Relaxed surfaces of GaNi2S3 (Pnma)

Miller indices refer to the conventional cell with roughly a = 6.1 Å, b = 10.8 Å, c = 6.3 Å. A slab's termination, or an adsorbate's site, needn't be the most stable one. Unless it was free, the lattice is the bulk crystal's, which may come from another functional.

A (100) slab (16 Ga, 32 Ni and 48 S atoms), relaxed in r2SCAN:
96
Lattice="11.0296 0 0 0 12.5216 0 0 0 24.7676" pbc="T T F"
S 6.447 2.529 7.59
S 10.097 2.529 7.59
S 0.808 5.543 7.619
S 4.707 5.543 7.619
S 6.447 8.79 7.59
S 10.097 8.79 7.59
S 0.808 11.804 7.619
S 4.707 11.804 7.619
S 8.272 5.799 7.772
S 8.272 12.06 7.772
Ga 2.757 0.258 8.122
S 2.757 2.549 8.096
Ga 2.757 6.519 8.122
S 2.757 8.81 8.096
Ga 8.272 3.609 8.369
Ga 8.272 9.87 8.369
Ni 6.39 0.507 8.484
Ni 10.155 0.507 8.484
Ni 6.39 6.768 8.484
Ni 10.155 6.768 8.484
Ni 0.727 3.548 8.595
Ni 4.788 3.548 8.595
Ni 0.727 9.809 8.595
Ni 4.788 9.809 8.595
Ni 1.06 5.741 9.903
Ni 4.455 5.741 9.903
Ni 1.06 12.002 9.903
Ni 4.455 12.002 9.903
Ga 2.757 2.548 10.427
Ga 2.757 8.809 10.427
S 6.365 0.553 10.706
S 10.18 0.553 10.706
S 6.365 6.814 10.706
S 10.18 6.814 10.706
S 8.272 3.469 10.802
S 8.272 9.73 10.802
S 0.879 3.742 10.917
S 4.635 3.742 10.917
S 0.879 10.002 10.917
S 4.635 10.002 10.917
S 2.757 0.376 11.073
S 2.757 6.637 11.073
Ga 8.272 5.704 11.312
Ga 8.272 11.965 11.312
Ni 6.362 2.571 11.64
Ni 10.183 2.571 11.64
Ni 6.362 8.832 11.64
Ni 10.183 8.832 11.64
Ni 0.847 3.558 13.128
Ni 4.668 3.558 13.128
Ni 0.847 9.819 13.128
Ni 4.668 9.819 13.128
Ga 2.757 0.425 13.456
Ga 2.757 6.686 13.456
S 8.272 5.753 13.695
S 8.272 12.014 13.695
S 6.394 2.388 13.851
S 10.15 2.388 13.851
S 6.394 8.649 13.851
S 10.15 8.649 13.851
S 2.757 2.66 13.966
S 2.757 8.921 13.966
S 0.85 5.576 14.061
S 4.665 5.576 14.061
S 0.85 11.837 14.061
S 4.665 11.837 14.061
Ga 8.272 3.581 14.341
Ga 8.272 9.842 14.341
Ni 6.575 0.388 14.865
Ni 9.969 0.388 14.865
Ni 6.575 6.649 14.865
Ni 9.969 6.649 14.865
Ni 6.242 2.581 16.172
Ni 10.303 2.581 16.172
Ni 6.242 8.842 16.172
Ni 10.303 8.842 16.172
Ni 0.875 5.622 16.283
Ni 4.64 5.622 16.283
Ni 0.875 11.883 16.283
Ni 4.64 11.883 16.283
Ga 2.757 2.521 16.398
Ga 2.757 8.781 16.398
Ga 8.272 5.871 16.646
Ga 8.272 12.132 16.646
S 8.272 3.58 16.671
S 8.272 9.841 16.671
S 2.757 0.331 16.996
S 2.757 6.591 16.996
S 6.323 0.587 17.149
S 10.221 0.587 17.149
S 6.323 6.847 17.149
S 10.221 6.847 17.149
S 0.932 3.601 17.178
S 4.583 3.601 17.178
S 0.932 9.861 17.178
S 4.583 9.861 17.178

A (001) slab (16 Ga, 32 Ni and 48 S atoms), relaxed in r2SCAN with the first 48 atoms held:
96
Lattice="11.0296 0 0 0 12.3043 0 0 0 24.6296" pbc="T T F"
S 0.934 1.582 10.184
S 4.581 1.582 10.184
S 0.934 7.735 10.184
S 4.581 7.735 10.184
S 8.272 1.679 10.301
Ga 8.272 4.016 10.278
Ni 0.869 5.537 10.31
Ni 4.646 5.537 10.31
S 8.272 7.831 10.301
Ga 8.272 10.168 10.278
Ni 0.869 11.689 10.31
Ni 4.646 11.689 10.31
Ni 6.384 0.883 11.255
Ni 10.16 0.883 11.255
Ga 2.757 2.404 11.287
S 2.757 4.741 11.263
Ni 6.384 7.035 11.255
Ni 10.16 7.035 11.255
Ga 2.757 8.556 11.287
S 2.757 10.893 11.263
S 6.449 4.837 11.38
S 10.096 4.837 11.38
S 6.449 10.989 11.38
S 10.096 10.989 11.38
S 6.444 1.84 13.249
S 10.101 1.84 13.249
S 6.444 7.992 13.249
S 10.101 7.992 13.249
S 2.757 1.69 13.475
Ni 6.359 4.024 13.454
Ni 10.186 4.024 13.454
Ga 2.757 5.505 13.452
S 2.757 7.842 13.475
Ni 6.359 10.176 13.454
Ni 10.186 10.176 13.454
Ga 2.757 11.657 13.452
S 8.272 4.863 14.349
S 8.272 11.015 14.349
Ga 8.272 1.048 14.371
Ni 0.844 2.529 14.37
Ni 4.671 2.529 14.37
Ga 8.272 7.201 14.371
Ni 0.844 8.682 14.37
Ni 4.671 8.682 14.37
S 0.929 4.714 14.574
S 4.586 4.714 14.574
S 0.929 10.866 14.574
S 4.586 10.866 14.574
S 6.454 1.713 6.858
S 10.09 1.713 6.858
S 6.454 7.865 6.858
S 10.09 7.865 6.858
S 2.757 1.562 7.138
S 2.757 7.714 7.138
Ni 6.505 3.759 7.54
Ni 10.04 3.759 7.54
Ni 6.505 9.911 7.54
Ni 10.04 9.911 7.54
Ga 2.757 5.631 7.802
Ga 2.757 11.783 7.802
Ga 8.272 1.089 8.039
Ga 8.272 7.242 8.039
Ni 0.852 2.302 8.056
Ni 4.662 2.302 8.056
S 8.272 4.866 8.094
Ni 0.852 8.454 8.056
Ni 4.662 8.454 8.056
S 8.272 11.018 8.094
S 0.871 4.484 8.35
S 4.643 4.484 8.35
S 0.871 10.636 8.35
S 4.643 10.636 8.35
S 0.931 1.609 16.396
S 4.584 1.609 16.396
S 0.931 7.761 16.396
S 4.584 7.761 16.396
S 8.272 1.878 16.587
Ga 8.272 4.244 16.586
S 8.272 8.031 16.587
Ga 8.272 10.396 16.586
Ni 0.869 5.562 16.662
Ni 4.646 5.562 16.662
Ni 0.869 11.714 16.662
Ni 4.646 11.714 16.662
Ga 2.757 2.792 16.989
Ga 2.757 8.944 16.989
Ni 6.45 0.903 17.135
Ni 10.095 0.903 17.135
Ni 6.45 7.055 17.135
Ni 10.095 7.055 17.135
S 2.757 4.875 17.63
S 2.757 11.027 17.63
S 6.503 4.997 17.756
S 10.042 4.997 17.756
S 6.503 11.149 17.756
S 10.042 11.149 17.756

A (011) slab (16 Ga, 32 Ni and 48 S atoms), relaxed in r2SCAN with the first 32 atoms held:
96
Lattice="12.3043 0 0 -6.0184 12.6819 0 0 0 23.2981" pbc="T T F"
Ni -2.262 11.645 10.645
Ni 3.89 11.645 10.645
Ni -0.749 5.319 10.67
Ni 5.403 5.319 10.67
Ga 0.781 1.08 10.791
S 4.596 1.069 10.811
Ga 6.933 1.08 10.791
S 10.748 1.069 10.811
S 1.449 5.313 10.811
S 7.601 5.313 10.811
S -1.545 7.432 10.772
Ga 2.27 7.443 10.752
S 4.607 7.432 10.772
Ga 8.422 7.443 10.752
S -4.446 11.618 10.864
S 1.706 11.618 10.864
S -1.706 4.386 12.434
S 4.446 4.386 12.434
Ni 3.757 2.291 12.533
Ni 9.909 2.291 12.533
Ni -0.749 8.603 12.534
Ni 5.403 8.603 12.534
S -1.449 10.7 12.492
S 4.703 10.7 12.492
Ni 2.262 4.212 12.57
Ni 8.414 4.212 12.57
S 1.449 8.485 12.611
S 7.601 8.485 12.611
Ni 0.749 10.582 12.57
Ni 6.901 10.582 12.57
S 1.572 2.117 12.669
S 7.724 2.117 12.669
S -1.518 7.508 6.825
S 4.634 7.508 6.825
S 4.601 1.196 6.861
S 10.753 1.196 6.861
S 1.934 5.383 7.443
S 8.086 5.383 7.443
Ni -2.148 5.513 7.423
Ni 4.004 5.513 7.423
Ni -0.795 11.881 7.399
Ni 5.357 11.882 7.399
Ni 0.547 1.054 7.458
Ni 6.699 1.054 7.458
Ni 2.54 7.389 7.454
Ni 8.692 7.389 7.454
S -4.897 11.734 7.491
S 1.255 11.734 7.491
Ga 3.952 2.059 8.825
Ga 10.105 2.059 8.825
S -1.355 4.187 8.85
Ga -0.892 8.411 8.776
Ga 5.26 8.411 8.776
S -1.703 10.566 8.759
S 4.449 10.566 8.759
S 1.619 2.227 8.91
S 7.772 2.227 8.91
S 4.797 4.187 8.85
Ni 0.84 4.357 8.948
Ni 6.992 4.357 8.947
S 1.445 8.572 8.874
S 7.597 8.572 8.874
Ni -3.883 10.683 9.007
Ni 2.269 10.683 9.007
S 1.313 5.484 14.221
S 7.465 5.484 14.221
S 4.671 1.249 14.306
S 10.824 1.249 14.306
Ga -0.991 5.421 14.33
Ga 5.161 5.421 14.33
S -1.73 7.587 14.265
S 4.423 7.587 14.265
S -4.448 11.809 14.256
S 1.705 11.809 14.256
Ga -2.144 11.783 14.381
Ga 4.008 11.783 14.381
Ni 0.733 1.171 14.502
Ni 6.885 1.171 14.502
Ni 2.202 7.52 14.48
Ni 8.354 7.52 14.48
Ga 2.353 3.72 15.211
Ga 8.506 3.72 15.211
Ga 0.631 10.04 15.209
Ga 6.783 10.04 15.209
Ni -0.614 2.636 15.852
Ni 5.538 2.636 15.852
Ni -2.557 8.902 15.874
Ni 3.596 8.902 15.874
S -1.875 4.417 16.173
S 4.277 4.417 16.173
S -1.304 10.693 16.187
S 4.848 10.693 16.187
S 1.416 2.128 16.441
S 7.568 2.128 16.441
S 1.544 8.436 16.45
S 7.697 8.436 16.45
